Relaxed structures: Fm-3m Na2Se(111) on Fm-3m SrCl2(111)

7 cells of Na2Se(111) on 7 of SrCl2(111), with [1-32] along [2-31]; the film is strained by +3.4% and +3.4% in the plane and −1.9% along its normal. The learned potential PET-MAD placed the film on the substrate, for up to three pairs of terminations. DFT then relaxed up to 6 Å on each side of the interface, with the rest of the substrate held and the rest of the film rigid, and the same atoms of each slab alone.

The interface (70 Cl, 70 Na, 35 Se and 35 Sr atoms), relaxed in r2SCAN+rVV10:
210
Lattice="-2.4615 12.7903 0 -9.846 -8.5269 0 0 0 51.2" pbc="T T F"
Cl -9.844 -2.839 6.709
Cl -4.921 -2.839 6.709
Cl -7.383 1.424 6.709
Cl -2.46 1.424 6.709
Cl -9.844 5.687 6.709
Cl -4.921 5.687 6.709
Cl -2.46 9.951 6.709
Sr -9.848 -5.687 7.811
Sr -7.387 -1.424 7.811
Sr -2.464 -1.424 7.811
Sr -9.848 2.84 7.811
Sr -4.925 2.84 7.811
Sr -7.387 7.103 7.811
Sr -2.464 7.103 7.811
Cl -7.384 -4.263 8.811
Cl -9.845 0.001 8.811
Cl -4.922 0.001 8.811
Cl 0.001 0.001 8.811
Cl -7.384 4.264 8.811
Cl -2.461 4.264 8.811
Cl -4.922 8.528 8.811
Cl -9.848 -5.685 10.809
Cl -7.386 -1.422 10.809
Cl -2.463 -1.422 10.809
Cl -9.848 2.842 10.809
Cl -4.925 2.842 10.809
Cl -7.386 7.105 10.809
Cl -2.463 7.105 10.809
Sr -7.385 -4.263 11.808
Sr -9.846 0 11.808
Sr -4.923 0 11.808
Sr 0 0 11.808
Sr -7.385 4.263 11.808
Sr -2.462 4.263 11.808
Sr -4.923 8.527 11.808
Cl -9.846 -2.842 12.813
Cl -4.923 -2.842 12.813
Cl -7.385 1.421 12.813
Cl -2.462 1.421 12.813
Cl -9.846 5.685 12.813
Cl -4.923 5.685 12.813
Cl -2.462 9.948 12.813
Cl -7.385 -4.263 14.823
Cl -9.846 0 14.823
Cl -4.923 0 14.823
Cl 0 0 14.823
Cl -7.385 4.263 14.823
Cl -2.462 4.263 14.823
Cl -4.923 8.527 14.823
Sr -9.846 -2.842 15.828
Sr -4.923 -2.842 15.828
Sr -7.385 1.421 15.828
Sr -2.462 1.421 15.828
Sr -9.846 5.685 15.828
Sr -4.923 5.685 15.828
Sr -2.462 9.948 15.828
Cl -9.846 -5.685 16.833
Cl -7.385 -1.421 16.833
Cl -2.462 -1.421 16.833
Cl -9.846 2.842 16.833
Cl -4.923 2.842 16.833
Cl -7.385 7.106 16.833
Cl -2.462 7.106 16.833
Cl -9.846 -2.842 18.843
Cl -4.923 -2.842 18.843
Cl -7.385 1.421 18.843
Cl -2.462 1.421 18.843
Cl -9.846 5.685 18.843
Cl -4.923 5.685 18.843
Cl -2.462 9.948 18.843
Sr -9.846 -5.685 19.847
Sr -7.385 -1.421 19.847
Sr -2.462 -1.421 19.847
Sr -9.846 2.842 19.847
Sr -4.923 2.842 19.847
Sr -7.385 7.106 19.847
Sr -2.462 7.106 19.847
Cl -7.369 4.275 20.843
Cl -2.477 4.264 20.846
Cl -2.464 12.767 20.849
Cl -7.407 -4.253 20.852
Cl -9.837 -0.015 20.852
Cl -4.924 0 20.927
Cl -4.917 8.541 20.857
Cl -9.887 -5.734 22.816
Cl -9.802 2.834 22.813
Cl -2.465 7.11 22.844
Cl -7.407 7.154 22.816
Cl -7.374 -1.433 22.909
Cl -2.457 -1.407 22.91
Cl -4.947 2.845 22.899
Sr -7.405 -4.298 23.822
Sr -9.804 -0.051 23.808
Sr -2.527 4.248 23.791
Sr -12.284 4.257 23.82
Sr -7.404 4.301 23.806
Sr -4.903 8.597 23.823
Sr -4.942 -0.004 24.079
Cl -9.923 -2.992 24.857
Cl -9.859 5.677 24.864
Cl -5.012 5.838 24.872
Cl -2.288 9.947 24.894
Cl -4.979 -2.86 24.99
Cl -2.454 1.377 24.978
Cl -7.381 1.486 24.979
Na -6.785 -2.281 27.489
Na -2.261 -0.369 27.475
Na -6.197 2.553 27.489
Na -10.854 0.884 27.571
Na -1.421 4.486 27.641
Na -9.999 5.649 27.59
Na -5.47 7.302 27.568
Se -5.07 -0.035 28.175
Se -5.801 -4.938 28.347
Se -3.794 9.684 28.346
Se -9.629 -1.755 28.377
Se -0.465 1.803 28.369
Se -8.985 3.031 28.36
Se -4.323 4.749 28.386
Na -8.549 -4.482 29.327
Na -4.048 -2.7 29.254
Na -7.922 0.403 29.27
Na -3.3 2.186 29.27
Na -11.801 3.444 29.327
Na -7.203 5.191 29.328
Na -2.636 7.077 29.309
Na -5.088 -0.038 31.191
Na -5.783 -4.918 31.256
Na -9.657 -1.842 31.264
Na -0.51 1.803 31.266
Na -8.97 3.008 31.263
Na -4.373 4.819 31.268
Na -3.707 9.705 31.251
Se -8.605 -4.502 32.198
Se -4.034 -2.675 32.198
Se -7.902 0.37 32.198
Se -3.331 2.198 32.198
Se -11.77 3.416 32.198
Se -7.199 5.243 32.198
Se -2.628 7.07 32.198
Na -6.847 -2.27 33.123
Na -2.276 -0.443 33.123
Na -10.715 0.776 33.123
Na -6.144 2.603 33.123
Na -1.573 4.43 33.123
Na -10.012 5.648 33.123
Na -5.441 7.475 33.123
Na -8.605 -4.504 35.088
Na -4.033 -2.677 35.088
Na -7.902 0.369 35.088
Na -3.33 2.196 35.088
Na -11.77 3.414 35.088
Na -7.198 5.241 35.088
Na -2.627 7.068 35.088
Se -6.847 -2.269 36.014
Se -2.276 -0.442 36.014
Se -10.715 0.776 36.014
Se -6.144 2.604 36.014
Se -1.573 4.431 36.014
Se -10.012 5.649 36.014
Se -5.441 7.476 36.014
Na -5.792 -4.909 36.939
Na -9.66 -1.864 36.939
Na -5.089 -0.037 36.939
Na -0.518 1.791 36.939
Na -8.957 3.009 36.939
Na -4.386 4.836 36.939
Na -3.682 9.708 36.939
Na -6.847 -2.27 38.904
Na -2.275 -0.443 38.904
Na -10.715 0.775 38.904
Na -6.143 2.602 38.904
Na -1.572 4.429 38.904
Na -10.011 5.647 38.904
Na -5.44 7.475 38.904
Se -5.792 -4.908 39.83
Se -9.661 -1.863 39.83
Se -5.089 -0.036 39.83
Se -0.518 1.792 39.83
Se -8.957 3.01 39.83
Se -4.386 4.837 39.83
Se -3.683 9.709 39.83
Na -8.606 -4.51 40.758
Na -4.034 -2.683 40.758
Na -7.903 0.363 40.758
Na -3.331 2.19 40.758
Na -11.771 3.408 40.758
Na -7.199 5.235 40.758
Na -2.628 7.062 40.758
Na -5.793 -4.899 42.702
Na -9.661 -1.854 42.702
Na -5.089 -0.027 42.702
Na -0.518 1.8 42.702
Na -8.957 3.018 42.702
Na -4.386 4.845 42.702
Na -3.683 9.718 42.702
Se -8.603 -4.499 43.68
Se -4.032 -2.672 43.68
Se -7.9 0.373 43.68
Se -3.328 2.201 43.68
Se -11.768 3.419 43.68
Se -7.196 5.246 43.68
Se -2.625 7.073 43.68
Na -6.846 -2.267 44.47
Na -2.275 -0.44 44.47
Na -10.714 0.778 44.47
Na -6.143 2.606 44.47
Na -1.572 4.433 44.47
Na -10.011 5.651 44.47
Na -5.44 7.478 44.47

The strained slab of Fm-3m Na2Se(111) alone (70 Na and 35 Se atoms), relaxed in r2SCAN+rVV10:
105
Lattice="-2.4615 12.7903 0 -9.846 -8.5269 0 0 0 30.24" pbc="T T F"
Na -6.864 -2.265 6.68
Na -2.292 -0.44 6.677
Na -10.731 0.778 6.675
Na -6.158 2.607 6.676
Na -1.587 4.433 6.681
Na -10.027 5.651 6.673
Na -5.456 7.478 6.675
Se -5.806 -4.906 7.456
Se -9.676 -1.863 7.457
Se -5.104 -0.034 7.459
Se -0.533 1.793 7.457
Se -8.971 3.011 7.455
Se -4.401 4.841 7.455
Se -3.694 9.711 7.455
Na -8.625 -4.503 8.417
Na -4.047 -2.675 8.419
Na -7.922 0.373 8.419
Na -3.35 2.199 8.418
Na -11.785 3.416 8.419
Na -7.214 5.247 8.42
Na -2.646 7.071 8.418
Na -5.813 -4.906 10.369
Na -9.68 -1.861 10.369
Na -5.109 -0.036 10.37
Na -0.537 1.792 10.37
Na -8.976 3.01 10.369
Na -4.403 4.837 10.369
Na -3.703 9.71 10.368
Se -8.624 -4.501 11.294
Se -4.053 -2.674 11.294
Se -7.921 0.371 11.294
Se -3.35 2.199 11.294
Se -11.789 3.417 11.294
Se -7.218 5.244 11.294
Se -2.647 7.071 11.294
Na -6.866 -2.269 12.22
Na -2.295 -0.442 12.22
Na -10.734 0.777 12.22
Na -6.163 2.604 12.22
Na -1.591 4.431 12.22
Na -10.031 5.649 12.22
Na -5.46 7.476 12.22
Na -8.624 -4.502 14.185
Na -4.052 -2.675 14.185
Na -7.92 0.37 14.185
Na -3.349 2.197 14.185
Na -11.789 3.415 14.185
Na -7.217 5.242 14.185
Na -2.646 7.07 14.185
Se -6.866 -2.268 15.111
Se -2.295 -0.441 15.111
Se -10.734 0.778 15.111
Se -6.163 2.605 15.111
Se -1.592 4.432 15.111
Se -10.031 5.65 15.111
Se -5.46 7.477 15.111
Na -5.811 -4.908 16.036
Na -9.679 -1.863 16.036
Na -5.108 -0.035 16.036
Na -0.536 1.792 16.036
Na -8.976 3.01 16.036
Na -4.404 4.837 16.036
Na -3.701 9.71 16.036
Na -6.865 -2.269 18.001
Na -2.294 -0.442 18.001
Na -10.734 0.776 18.001
Na -6.162 2.603 18.001
Na -1.591 4.43 18.001
Na -10.03 5.649 18.001
Na -5.459 7.476 18.001
Se -5.811 -4.907 18.927
Se -9.679 -1.862 18.927
Se -5.108 -0.035 18.927
Se -0.537 1.793 18.927
Se -8.976 3.011 18.927
Se -4.405 4.838 18.927
Se -3.701 9.71 18.927
Na -8.625 -4.509 19.854
Na -4.053 -2.682 19.854
Na -7.921 0.364 19.854
Na -3.35 2.191 19.854
Na -11.789 3.409 19.854
Na -7.218 5.236 19.854
Na -2.647 7.063 19.854
Na -5.811 -4.898 21.799
Na -9.68 -1.853 21.799
Na -5.108 -0.026 21.799
Na -0.537 1.801 21.799
Na -8.976 3.019 21.799
Na -4.405 4.847 21.799
Na -3.701 9.719 21.799
Se -8.622 -4.498 22.777
Se -4.051 -2.671 22.777
Se -7.919 0.375 22.777
Se -3.347 2.202 22.777
Se -11.787 3.42 22.777
Se -7.215 5.247 22.777
Se -2.644 7.074 22.777
Na -6.865 -2.266 23.567
Na -2.294 -0.439 23.567
Na -10.733 0.779 23.567
Na -6.162 2.607 23.567
Na -1.591 4.434 23.567
Na -10.03 5.652 23.567
Na -5.459 7.479 23.567
